Relaxed structures: amorphous SiO2/HfO2 with an oxide layer of 75% Tc and 25% Ti

Each slab has the added oxide between SiO2 below and HfO2 above. Learned potentials melted, quenched and relaxed it. DFT then relaxed only its middle, for up to 12 steps.

A slab (Hf24O121Si24Tc6Ti2), relaxed in r2SCAN:
177
Lattice="10.5 0 0 0 10.5 0 0 0 31" pbc="T T F"
O 7.251 0.693 5.018
O 0.292 7.362 5.048
O 4.544 0.043 5.101
O 9.718 9.804 5.133
O 3.735 7.748 5.243
O 1.915 9.595 5.173
O 5.562 2.706 5.491
O 0.119 4.393 5.466
Si 0.486 8.895 5.618
Si 3.477 9.357 5.623
Si 8.717 0.44 5.75
Si 5.759 1.071 5.655
O 9.642 1.796 5.748
O 4.323 5.068 5.748
Si 0.344 5.976 5.945
Si 3.5 6.407 6.205
Si 5.507 4.121 6.363
O 1.92 6.02 6.423
Si 10.071 3.192 6.46
O 6.832 5.11 6.495
O 9.479 6.137 6.875
O 8.721 3.647 7.225
O 8.28 10.356 7.221
O 5.866 0.78 7.251
O 0.529 8.757 7.252
O 3.595 9.379 7.252
Si 8.234 5.179 7.362
O 4.152 6.838 7.632
O 6.113 8.684 7.638
O 0.654 3.058 7.676
O 5.189 3.599 7.871
Si 6.819 10.139 7.904
Si 4.563 8.34 8.056
O 0.574 0.648 8.248
Si 0.458 9.596 8.624
O 7.945 5.572 8.894
Si 0.547 2.082 8.971
Si 5.41 3.756 9.442
O 9.592 9.355 9.459
O 6.848 10.299 9.484
O 4.365 8.507 9.626
O 1.643 9.277 9.694
O 5.388 5.339 9.83
O 9.712 2.19 9.92
O 1.764 2.325 10.014
O 6.727 2.995 10.089
O 4.228 3.109 10.332
Si 8.559 5.72 10.391
O 9.468 7.021 10.503
O 9.697 4.624 10.684
Si 9.43 8.563 10.864
Si 6.911 10.018 11.062
Si 4.434 8.542 11.228
Si 9.644 3.135 11.267
Si 1.638 9.453 11.318
Si 5.699 5.783 11.362
O 7.326 5.738 11.459
O 7.96 8.86 11.462
Si 1.75 2.064 11.631
Si 7.003 2.352 11.588
O 5.424 9.757 11.638
O 7.52 0.845 11.681
O 1.776 0.472 11.836
O 5.153 7.221 11.766
O 2.951 8.672 11.85
O 0.192 8.907 11.834
Si 4.376 3.262 11.949
O 0.397 2.746 12.203
O 8.303 3.103 12.165
O 4.853 4.77 12.317
O 5.639 2.379 12.456
O 2.956 2.743 12.477
O 2.667 4.642 14.933
O 1.391 2.225 15.109
O 10.417 4.521 15.179
O 3.706 9.877 15.453
Tc 1.377 3.823 15.632
O 4.235 1.818 16.41
O 6.392 5.19 16.515
O 1.1 6.763 16.52
Tc 3.67 0.299 16.837
O 8.78 0.472 16.803
O 8.914 6.955 17.044
O 2.001 0.593 17.329
O 1.558 3.835 17.466
O 9.025 3.035 17.617
Tc 10.453 7.237 17.641
O 5.098 7.33 17.749
Tc 5.613 5.682 17.898
O 0.111 8.945 18.017
O 5.007 10.23 17.991
Tc 8.864 1.456 18.144
O 2.87 8.869 18.056
O 4.287 4.602 18.226
O 7.386 1.297 19.04
O 10.341 1.006 19.123
O 0.201 6.349 19.136
Ti 4.354 8.84 19.058
Hf 2.49 3.529 19.187
O 6.732 5.71 19.22
Hf 1.541 10.021 19.203
O 3.139 1.716 19.424
O 3.253 6.831 19.619
O 3.317 9.717 20.309
O 1.03 3.28 20.544
O 0.955 8.628 20.573
O 5.271 7.9 20.668
O 3.271 4.494 20.76
O 5.435 0.088 20.949
O 5.189 2.477 20.919
O 8.648 2.751 20.933
O 8.632 7.982 20.89
O 8.742 5.489 21.005
O 1.603 0.6 21.105
Ti 3.749 1.165 21.134
O 8.712 0.245 21.152
Tc 3.612 6.465 21.241
Hf 10.333 6.831 21.229
Hf 7.006 1.474 21.295
Hf 10.317 1.605 21.344
Hf 7.083 6.661 21.269
O 5.219 5.573 21.356
O 1.766 6.128 21.516
Hf 1.671 4.136 22.395
O 3.407 7.872 22.401
Hf 5.241 9.251 22.438
Hf 1.589 9.433 22.399
O 3.249 2.593 22.49
Hf 4.963 3.781 22.484
Hf 8.685 4.09 22.489
Hf 8.689 9.281 22.501
O 6.868 2.919 22.725
O 6.905 8.112 22.701
O 10.473 2.897 22.834
O 10.439 8.136 22.793
O 3.5 10.461 22.847
O 10.461 0.149 22.943
O 10.416 5.395 22.884
O 7.075 5.46 22.928
O 6.9 0.138 22.954
O 3.464 5.253 23.019
O 1.691 4.21 24.598
O 5.191 4.208 24.596
O 8.688 4.21 24.599
O 1.692 9.46 24.596
O 5.189 9.457 24.597
O 8.688 9.46 24.594
O 1.691 1.487 24.791
O 5.19 1.484 24.792
O 8.69 1.486 24.791
O 1.689 6.735 24.79
O 5.19 6.732 24.791
O 8.689 6.734 24.791
Hf 3.439 0.369 25.082
Hf 6.939 0.369 25.082
Hf 10.44 0.372 25.078
Hf 3.439 5.619 25.08
Hf 6.939 5.619 25.082
Hf 10.439 5.62 25.082
Hf 1.691 2.955 26.182
Hf 5.191 2.954 26.18
Hf 8.69 2.955 26.182
Hf 1.691 8.205 26.178
Hf 5.19 8.203 26.18
Hf 8.69 8.205 26.178
O 10.439 9.498 26.548
O 3.44 1.805 26.609
O 6.941 1.805 26.608
O 10.44 1.807 26.606
O 3.441 4.246 26.553
O 6.938 4.246 26.554
O 10.44 4.248 26.555
O 3.439 7.055 26.605
O 6.94 7.055 26.607
O 10.44 7.058 26.606
O 3.439 9.496 26.554
O 6.94 9.496 26.553

A slab (Hf24O121Si24Tc6Ti2), relaxed in r2SCAN:
177
Lattice="10.5 0 0 0 10.5 0 0 0 32" pbc="T T F"
O 6.674 5.241 5.447
O 9.338 4.465 5.587
O 5.724 2.921 5.691
O 8.583 6.984 5.676
O 5.652 0.36 5.82
O 3.814 4.537 5.902
O 0.122 8.522 5.918
O 7.84 9.416 5.914
O 0.932 2.723 5.963
Si 5.435 4.437 6.145
Si 8.158 5.497 6.076
O 5.369 8.294 6.067
O 1.144 0.239 6.161
O 3.397 1.702 6.254
O 3.029 6.829 6.283
Si 9.041 8.372 6.332
Si 5.002 1.686 6.437
Si 0.051 3.935 6.541
Si 6.322 9.556 6.48
Si 1.845 1.586 6.663
O 1.177 5.092 6.763
O 2.973 9.179 6.808
Si 1.333 9.261 6.765
Si 2.759 5.348 6.864
Si 4.019 7.942 6.899
O 5.596 4.886 7.708
O 8.157 5.403 7.704
O 9.838 3.473 7.936
O 5.412 1.902 7.982
O 8.956 8.503 7.954
O 6.14 9.698 8.098
O 1.737 1.59 8.283
O 4.577 7.365 8.335
O 0.969 8.95 8.322
O 3.217 5.222 8.447
Si 8.679 4.283 8.754
Si 4.744 5.787 8.761
O 9.903 0.354 9.016
Si 9.995 9.21 8.967
O 7.448 3.324 9.212
Si 6.161 2.337 9.341
Si 0.743 1.172 9.484
Si 6.011 10.016 9.673
O 6.742 0.949 9.967
O 9.378 5.042 9.998
O 4.942 2.973 10.212
O 5.516 5.699 10.175
O 0.46 2.52 10.324
O 9.736 8.547 10.386
O 4.533 10.218 10.384
O 1.456 0.14 10.526
O 6.707 8.79 10.468
Si 9.332 5.19 11.613
Si 4.264 3.084 11.694
O 2.626 3.366 11.72
Si 6.127 5.478 11.694
Si 1.022 2.923 11.793
O 7.701 4.993 11.896
Si 4.381 0.004 12.003
Si 9.651 8.296 11.97
O 9.822 6.668 12.138
Si 6.627 8.492 12.069
Si 1.379 10.488 12.141
O 10.434 4.097 12.242
O 4.533 1.605 12.345
O 5.114 4.348 12.346
O 6.088 6.976 12.351
O 8.175 8.663 12.579
O 0.313 9.306 12.586
O 2.902 10.081 12.566
O 0.977 1.511 12.675
O 5.566 9.586 12.687
O 3.622 3.205 14.95
O 4.998 0.95 15.396
O 2.869 5.733 15.559
O 0.182 5.772 15.91
Tc 3.988 2.065 16.127
O 2.501 1.264 16.644
O 7.29 2.053 16.556
Tc 1.645 5.481 16.678
O 7.938 4.641 16.851
O 6.851 8.691 16.975
O 1.739 3.833 17.263
O 4.717 2.857 17.535
Tc 8.124 3.124 17.528
O 9.84 2.677 17.562
O 5.092 0.02 17.894
O 1.91 6.621 18.021
O 0.386 0.018 18.158
Hf 1.124 1.806 18.17
Tc 6.5 9.699 18.256
O 7.889 0.252 18.583
O 9.974 5.626 18.728
O 9.138 8.326 18.991
O 7.369 6.177 19.095
O 7.522 3.121 19.157
O 4.223 5.184 19.158
O 2.706 2.18 19.417
Tc 8.91 6.675 19.5
Ti 3.032 6.374 19.588
Hf 4.486 3.172 19.665
O 6.258 8.72 19.686
Hf 9.658 10.389 19.712
O 3.658 8.051 19.779
O 0.308 1.621 20.101
O 5.603 1.618 20.151
O 1.551 5.267 20.458
O 9.159 6.599 21.249
Hf 5.05 8.033 21.244
O 10.3 9.299 21.234
O 8.421 0.648 21.299
O 5.789 3.933 21.328
Hf 1.889 1.986 21.408
Hf 7.021 2.112 21.395
O 3.365 3.443 21.433
O 2.995 0.229 21.558
O 3.452 6.355 21.594
O 6.461 6.776 21.563
O 8.258 3.78 21.745
O 1.206 7.276 22.103
O 0.883 3.628 22.234
Tc 1.832 5.529 22.186
O 5.566 9.575 22.249
Ti 6.912 5.216 22.283
Hf 1.599 9.389 22.302
O 0.728 0.791 22.679
O 5.743 1.849 22.989
Hf 9.382 0.068 23.114
Hf 4.526 3.536 23.128
Hf 4.323 0.248 23.193
Hf 9.602 3.79 23.21
Hf 9.727 7.376 23.22
O 0.39 5.565 23.435
O 2.883 4.991 23.55
O 3.148 1.971 23.595
O 8.648 1.951 23.623
O 5.771 5.065 23.596
O 8.416 5.507 23.605
O 8.329 8.835 23.552
O 3.111 9.092 23.593
O 0.317 8.991 23.764
O 4.281 0.155 25.291
O 9.533 0.163 25.295
O 4.276 3.658 25.286
O 9.527 3.672 25.292
O 4.283 7.153 25.294
O 9.535 7.178 25.302
O 1.752 0.162 25.487
O 7.002 0.162 25.491
O 1.746 3.661 25.479
O 6.999 3.667 25.485
O 1.753 7.164 25.49
O 7.005 7.166 25.497
Hf 2.863 1.912 25.767
Hf 8.112 1.917 25.772
Hf 2.866 5.41 25.769
Hf 8.117 5.416 25.782
Hf 2.868 8.912 25.774
Hf 8.121 8.916 25.786
Hf 0.279 0.165 26.88
Hf 5.528 0.16 26.878
Hf 0.278 3.665 26.875
Hf 5.524 3.66 26.874
Hf 0.284 7.166 26.885
Hf 5.529 7.159 26.882
O 4.227 1.911 27.244
O 9.478 1.924 27.246
O 4.231 5.404 27.247
O 1.422 1.916 27.297
O 6.669 1.913 27.297
O 1.428 5.411 27.296
O 6.674 5.409 27.306
O 9.486 5.42 27.255
O 1.428 8.917 27.302
O 4.232 8.908 27.252
O 6.674 8.913 27.308
O 9.484 8.924 27.266

A slab (Hf24O121Si24Tc6Ti2), relaxed in r2SCAN:
177
Lattice="10.5 0 0 0 10.5 0 0 0 32" pbc="T T F"
O 9.456 5.36 5.479
O 6.75 5.894 5.501
O 4.896 7.964 5.475
O 4.37 0.25 5.776
O 0.571 7.324 5.776
O 1.628 4.806 5.862
O 4.18 5.397 5.933
O 2.514 9.02 5.877
Si 5.356 6.507 6.094
O 6.089 2.103 6.242
O 3.513 2.834 6.22
Si 0.357 5.767 6.215
Si 4.083 9.208 6.199
O 0.042 10.028 6.23
Si 8.049 5.33 6.306
Si 1.043 8.726 6.436
Si 3.06 4.377 6.534
Si 4.574 1.642 6.594
O 7.927 3.803 6.814
O 8.487 1.21 7.011
Si 7.349 2.369 7.223
Si 9.803 0.37 7.434
O 8.207 6.273 7.626
O 5.62 6.753 7.677
O 0.142 5.611 7.835
O 4.476 9.098 7.78
O 1.114 8.47 8.028
O 0.369 1.413 8.138
O 4.504 1.344 8.198
O 2.906 4.525 8.157
Si 4.758 7.742 8.614
O 9.441 9.755 8.562
Si 9.351 6.058 8.74
O 6.78 2.412 8.759
O 3.315 7.041 8.781
Si 0.017 8.71 9.186
Si 5.509 1.648 9.423
Si 2.945 5.594 9.373
O 9.674 7.399 9.559
Si 0.467 1.776 9.725
O 8.877 5.01 9.876
O 0.315 3.362 10.029
O 5.479 7.934 10.038
O 6.026 0.335 10.241
O 1.61 5.874 10.257
O 4.08 5.15 10.443
O 1.832 1.304 10.48
O 4.735 2.523 10.526
O 0.833 9.2 10.467
O 9.739 1.089 10.573
Si 9.746 4.19 10.956
O 3.275 8.404 11.283
Si 4.833 8.056 11.523
Si 1.772 8.805 11.71
Si 6.291 0.113 11.835
O 8.852 3.153 11.836
Si 1.338 5.969 11.867
Si 1.867 1.188 12.119
Si 9.513 1.686 12.074
Si 4.645 2.472 12.141
O 10.493 5.114 12.062
Si 4.168 5.291 12.061
O 7.896 10.328 12.089
O 5.564 9.254 12.308
O 4.964 6.674 12.368
O 1.126 7.489 12.401
O 3.19 1.948 12.613
O 2.639 5.36 12.624
O 1.882 10.138 12.611
O 5.77 1.413 12.653
O 0.503 1.848 12.724
O 4.885 3.98 12.683
O 8.552 0.739 13.025
O 8.556 7.939 13.527
O 7.582 4.857 14.423
O 9.075 2.693 14.95
O 2.818 2.981 15.085
Tc 8.46 8.326 15.152
Tc 7.872 3.686 15.585
O 6.883 8.935 15.569
O 9.68 9.423 15.605
O 6.507 2.7 15.79
O 8.69 6.898 16.159
O 3 7.258 16.387
Tc 2.707 2.913 16.733
O 2.339 1.054 16.983
O 6.508 5.11 16.985
O 4.924 10.048 17.003
O 8.866 4.287 17.146
O 1.102 3.37 17.21
O 3.577 4.401 17.265
O 7.914 10.333 17.447
O 4.353 2.229 17.656
Tc 6.402 9.551 17.734
O 1.367 5.762 17.997
Hf 7.954 6.075 17.962
Tc 2.542 6.975 17.965
O 6.587 7.844 18.018
O 9.788 1.504 18.135
Hf 5.469 4.014 18.297
Ti 3.504 0.695 18.352
O 1.739 8.412 18.545
Hf 9.962 3.355 18.68
O 9.412 8.024 18.733
Hf 9.794 10.148 18.728
O 6.628 2.511 18.752
O 3.99 6.758 18.988
O 6.12 10.209 19.335
O 9.385 5.398 19.367
O 2.666 1.764 19.543
O 6.806 5.344 19.503
O 3.604 9.798 19.589
O 0.934 10.455 19.762
O 0.882 3.486 20.136
O 4.536 4.441 20.093
Ti 9.953 7.06 20.24
O 8.502 10.447 20.203
O 8.721 3.05 20.29
Hf 7.138 1.679 20.428
O 1.333 6.773 20.581
Hf 1.809 8.939 20.85
O 4.986 1.549 20.861
Tc 1.549 1.659 21.023
Hf 4.819 6.6 20.96
O 8.282 7.047 21.047
O 6.077 8.319 21.121
Hf 8.018 4.821 21.185
O 10.203 8.663 21.311
Hf 4.777 9.956 21.293
Hf 1.437 4.836 21.498
O 3.569 8.166 21.505
Hf 8.036 8.995 21.583
O 6.722 3.198 21.713
Hf 4.673 3.366 21.724
O 0.055 1.233 21.773
O 2.759 0.209 21.875
O 2.631 3.008 21.888
O 10.026 5.411 21.937
O 6.705 0.154 22.002
O 3.295 5.578 22.002
O 6.285 5.693 22.034
O 1.3 4.381 23.616
O 4.807 4.382 23.618
O 8.301 4.378 23.619
O 1.3 9.631 23.615
O 4.81 9.631 23.617
O 8.301 9.629 23.62
O 1.3 1.654 23.808
O 4.803 1.656 23.81
O 8.3 1.654 23.816
O 1.302 6.906 23.808
O 4.804 6.906 23.811
O 8.303 6.905 23.813
Hf 3.052 0.542 24.099
Hf 6.551 0.539 24.105
Hf 10.05 0.539 24.102
Hf 3.053 5.792 24.099
Hf 6.553 5.789 24.103
Hf 10.051 5.79 24.101
Hf 1.301 3.126 25.197
Hf 4.802 3.125 25.2
Hf 8.301 3.125 25.203
Hf 1.304 8.376 25.198
Hf 4.806 8.376 25.2
Hf 8.304 8.375 25.202
O 3.05 1.978 25.623
O 6.549 1.975 25.63
O 10.052 1.977 25.627
O 3.051 4.418 25.569
O 6.551 4.416 25.576
O 10.05 4.418 25.574
O 3.053 7.228 25.625
O 6.553 7.224 25.629
O 10.055 7.227 25.625
O 3.053 9.668 25.568
O 6.552 9.666 25.578
O 10.052 9.668 25.575

A slab (Hf24O121Si24Tc6Ti2), relaxed in r2SCAN:
177
Lattice="10.5 0 0 0 10.5 0 0 0 32" pbc="T T F"
O 3.771 7.743 5.495
O 9.585 5.311 5.598
O 9.465 2.635 5.721
O 9.933 0.17 5.773
O 1.26 6.575 5.772
O 5.697 9.625 5.776
O 1.648 9.165 5.873
O 7.476 1.032 6.136
Si 2.315 7.725 6.191
O 9.752 8.157 6.152
Si 10.224 6.617 6.337
O 6.062 6.858 6.266
Si 5.131 8.196 6.282
Si 9.016 1.282 6.489
O 4.958 1.707 6.472
Si 9.757 3.975 6.527
Si 0.182 9.459 6.489
Si 6.038 0.501 6.598
O 5.662 4.224 6.84
O 0.708 3.971 7.244
Si 4.71 3.021 7.41
O 3.136 3.356 7.438
Si 5.891 5.716 7.44
O 8.655 4.036 7.715
O 2.402 7.455 7.801
O 9.818 6.382 7.908
O 4.741 8.423 7.853
O 9.345 1.273 8.11
O 0.458 9.829 8.065
O 6.136 0.165 8.158
Si 1.774 3.389 8.309
O 4.539 5.926 8.332
O 7.151 5.95 8.429
Si 8.667 5.42 8.549
Si 3.788 7.325 8.608
O 1.317 1.88 8.74
Si 0.189 0.711 8.899
O 5.104 2.772 8.954
O 2.026 4.265 9.651
Si 6.14 0.323 9.785
O 8.98 4.905 10.041
O 3.991 7.528 10.194
O 4.908 9.902 10.309
O 7.609 10.315 10.26
O 0.006 0.288 10.444
Si 4.748 2.708 10.537
O 5.88 1.589 10.826
O 3.179 2.328 10.899
Si 1.935 3.393 11.049
Si 4.993 8.486 11.043
O 0.319 3.073 11.078
O 6.602 8.169 11.19
O 4.979 4.108 11.32
Si 9.725 4.287 11.318
Si 7.782 9.244 11.457
O 9.304 8.728 11.562
O 1.929 9.475 11.583
O 0.045 5.577 11.851
O 6.846 5.745 12.022
Tc 0.357 9.777 12.061
O 2.384 6.783 12.223
O 2.179 4.208 12.433
O 8.725 3.733 12.457
Si 5.545 4.884 12.613
O 4.462 8.42 12.566
Si 1.388 5.605 12.71
O 7.514 10.07 12.89
O 0.243 0.623 13.031
Si 3.61 7.219 13.206
O 7.643 6.037 13.252
O 4.519 5.874 13.371
O 6.313 3.871 13.632
Si 7.87 4.422 13.648
O 0.487 8.572 13.6
O 1.001 5.981 14.24
Tc 7.333 0.275 14.545
O 5.718 0.728 14.646
O 8.522 1.575 14.617
Si 1.25 7.558 14.612
O 2.883 7.746 14.56
O 8.53 4.267 15.092
O 7.651 9.507 15.608
O 0.704 7.732 16.132
O 5.828 5.919 16.235
Ti 8.608 2.884 16.286
O 3.317 1.87 16.631
O 7.217 1.667 16.759
O 10.2 2.749 17.077
O 3.252 5.611 17.053
O 3.322 9.74 17.194
O 10.391 10.248 17.171
Tc 4.855 5.421 17.504
Tc 0.084 8.649 17.594
Tc 3.354 0.765 17.876
O 5.179 3.734 17.93
O 8.051 3.771 17.987
O 9.159 8.023 18.163
Hf 6.657 2.373 18.525
O 4.919 0.985 18.773
O 1.239 8.517 18.786
O 1.936 0.996 18.861
O 5.209 6.378 18.907
Hf 9.745 3.094 18.994
O 8.461 1.591 19.253
O 1.272 5.756 19.363
O 9.585 4.464 20.457
O 6.346 2.346 20.59
O 0.054 2.117 20.659
O 3.475 4.884 20.736
O 10.38 10.037 20.739
O 3.359 10.071 20.741
O 6.921 4.909 20.784
O 3.388 7.312 20.771
O 6.88 10.261 20.834
O 3.325 2.075 20.885
Tc 1.928 6.011 20.85
O 10.091 7.026 20.918
O 6.983 7.34 20.883
Hf 8.722 0.625 21.07
Hf 1.653 0.718 21.114
Hf 5.033 0.763 21.14
Hf 5.239 6.085 21.085
Ti 8.515 6.048 21.306
O 1.477 4.583 22.157
Hf 10.355 8.523 22.244
Hf 3.326 3.443 22.282
Hf 6.796 3.49 22.257
Hf 10.25 3.482 22.25
Hf 3.328 8.671 22.283
Hf 6.872 8.733 22.316
O 8.569 2.054 22.544
O 5.097 4.579 22.527
O 1.591 9.773 22.545
O 1.633 7.229 22.63
O 8.659 9.736 22.573
O 5.083 9.8 22.566
O 1.535 2.063 22.741
O 8.585 4.661 22.682
O 5.104 7.294 22.724
O 5.102 2.033 22.767
O 8.553 7.261 22.821
O 3.332 3.167 24.392
O 6.831 3.168 24.395
O 10.327 3.168 24.399
O 3.333 8.42 24.409
O 6.835 8.422 24.41
O 10.332 8.419 24.409
O 3.331 0.64 24.595
O 6.831 0.641 24.603
O 10.331 0.641 24.596
O 3.333 5.893 24.592
O 6.832 5.896 24.597
O 10.333 5.893 24.596
Hf 1.581 1.757 24.879
Hf 5.081 1.756 24.881
Hf 8.58 1.759 24.884
Hf 1.583 7.01 24.89
Hf 5.082 7.011 24.889
Hf 8.583 7.011 24.891
Hf 3.331 4.42 25.977
Hf 6.83 4.42 25.981
Hf 10.331 4.422 25.983
Hf 3.331 9.674 25.992
Hf 6.831 9.673 25.995
Hf 10.331 9.675 25.991
O 1.582 3.129 26.348
O 5.08 3.126 26.35
O 1.581 0.324 26.413
O 5.078 0.322 26.416
O 8.582 0.324 26.417
O 8.578 3.128 26.356
O 1.583 5.569 26.41
O 5.079 5.568 26.41
O 8.581 5.569 26.411
O 1.581 8.381 26.363
O 5.083 8.378 26.365
O 8.584 8.381 26.366

A slab (Hf24O121Si24Tc6Ti2), relaxed in r2SCAN:
177
Lattice="10.5 0 0 0 10.5 0 0 0 32" pbc="T T F"
O 0.125 0.099 5.484
O 0.422 7.996 5.541
O 2.744 9.601 5.69
O 8.546 9.056 5.787
O 8.246 1.367 5.908
Si 1.164 9.407 5.949
O 7.656 3.997 6.092
O 8.871 6.288 6.051
Si 9.131 0.048 6.19
Si 9.46 7.758 6.271
O 4.395 0.877 6.64
O 6.388 6.367 6.627
O 4.925 8.612 6.705
Si 7.702 5.45 6.827
Si 7.792 2.586 6.897
Si 3.871 9.848 6.875
O 3.899 6.18 7.348
Si 5.206 7.167 7.388
O 3.931 3.467 7.452
O 6.352 2.299 7.551
O 1.158 9.436 7.561
Si 4.771 2.083 7.683
O 9.299 10.493 7.82
O 9.624 7.905 7.907
O 8.867 2.793 8.109
Si 3.706 4.853 8.283
O 7.91 5.144 8.432
Si 10.282 9.322 8.367
O 3.472 9.816 8.463
O 2.251 5.004 8.982
O 5.641 7.363 8.953
O 4.45 1.598 9.197
Si 8.786 3.986 9.22
O 4.905 4.902 9.405
O 10.245 4.582 9.5
O 6.055 10.038 9.544
Si 4.437 0.022 9.57
O 10.468 9.487 9.937
O 6.738 0.709 10.146
Si 5.4 6.272 10.14
Si 1.193 4.704 10.182
O 8.035 3.545 10.546
O 1.444 3.32 11.034
O 3.873 10.131 11.014
O 6.696 6.151 11.117
O 4.15 6.675 11.107
O 1.131 5.88 11.32
Si 10.045 9.55 11.475
Si 7.209 0.505 11.726
O 8.735 10.468 11.752
O 9.59 8.095 11.964
Si 8.174 3.237 12.12
O 0.892 9.987 12.27
O 7.263 1.953 12.418
O 9.716 2.954 12.461
Si 0.824 3.065 12.534
Si 4.46 9.863 12.504
O 6.04 10.23 12.527
Si 6.864 5.88 12.726
Si 4.132 6.829 12.723
O 7.556 4.449 12.969
Si 1.257 5.864 12.953
O 4.406 8.365 13.041
O 1.439 1.788 13.252
O 5.358 5.95 13.344
Si 1.759 0.227 13.424
O 3.383 0.156 13.415
O 1.225 4.329 13.45
O 2.702 6.459 13.355
O 7.834 6.935 13.465
Si 9.302 7.61 13.479
O 0.055 6.604 13.751
O 9.269 8.82 14.557
O 1.289 10.088 14.847
O 4.377 2.66 14.965
O 5.951 9.358 15.26
O 9.931 1.29 15.49
Ti 10.167 10.008 15.669
O 1.786 2.677 15.928
Tc 3.475 2.387 16.323
O 3.429 0.632 16.522
O 3.165 7.41 16.482
O 0.503 8.05 16.723
Tc 6.462 9.139 16.827
O 7.996 10.085 16.933
Ti 0.321 1.948 16.998
O 6.747 7.503 17.02
O 9.857 3.398 17.177
O 3.554 4.105 17.17
O 10.457 0.015 17.499
O 6.351 4.375 17.558
Tc 1.931 7.666 17.571
O 5.099 9.639 17.84
O 4.67 2.174 17.912
Tc 4.938 4.225 18.416
O 2.119 1.809 18.451
O 8.663 5.223 18.47
O 1.671 6.243 18.519
O 2.327 9.065 18.613
Hf 3.692 0.475 18.69
Hf 8.889 0.299 18.822
O 7.754 2.066 18.778
Tc 8.983 3.684 18.931
O 4.468 5.767 18.892
O 10.181 1.938 19.107
O 7.333 9.266 19.138
O 5.304 3.53 20.067
O 5.051 0.72 20.208
O 0.073 4.118 20.156
Hf 1.402 2.29 20.345
O 5.493 7.794 20.291
O 10.213 10.138 20.282
O 2.516 0.358 20.531
O 2.64 3.922 20.526
O 8.031 3.691 20.642
O 0.243 7.365 20.573
O 7.933 7.329 20.735
O 2.764 7.392 20.739
O 7.77 0.319 20.82
Hf 6.742 2.085 20.843
Hf 1.532 5.712 20.803
Tc 6.884 8.747 20.778
Hf 1.416 9.028 20.976
O 0.038 2.005 21.865
O 5.225 5.598 21.99
Hf 9.397 0.295 22.122
Hf 4.054 0.481 22.055
Hf 4.133 3.931 22.051
Hf 9.374 3.904 22.134
Hf 4.276 7.322 22.066
O 5.501 9.246 22.134
Hf 9.429 7.218 22.158
O 5.344 2.211 22.296
O 0.191 5.512 22.297
O 2.801 2.11 22.462
O 2.78 5.596 22.529
O 8.061 8.998 22.472
O 0.145 9.109 22.526
O 2.879 9.208 22.518
O 8.074 2.102 22.573
O 8.224 5.568 22.623
O 3.984 0.352 24.197
O 9.237 0.353 24.208
O 3.984 3.859 24.202
O 9.236 3.855 24.209
O 9.237 7.35 24.209
O 3.984 7.351 24.199
O 1.457 0.351 24.395
O 6.709 0.353 24.398
O 1.455 3.855 24.389
O 6.71 3.853 24.399
O 1.454 7.349 24.395
O 6.708 7.353 24.401
Hf 2.574 2.104 24.677
Hf 7.827 2.103 24.689
Hf 2.575 5.603 24.681
Hf 7.827 5.605 24.692
Hf 2.572 9.101 24.678
Hf 7.824 9.103 24.691
Hf 5.235 0.351 25.783
Hf 10.492 0.351 25.79
Hf 5.238 3.853 25.786
Hf 10.492 3.852 25.79
Hf 5.234 7.352 25.787
Hf 10.49 7.35 25.793
O 1.139 2.105 26.206
O 3.942 2.104 26.151
O 6.383 2.103 26.21
O 9.196 2.103 26.163
O 1.139 5.598 26.213
O 3.94 5.611 26.16
O 6.382 5.601 26.214
O 9.194 5.608 26.169
O 1.14 9.099 26.212
O 3.941 9.104 26.152
O 6.383 9.103 26.215
O 9.197 9.104 26.162
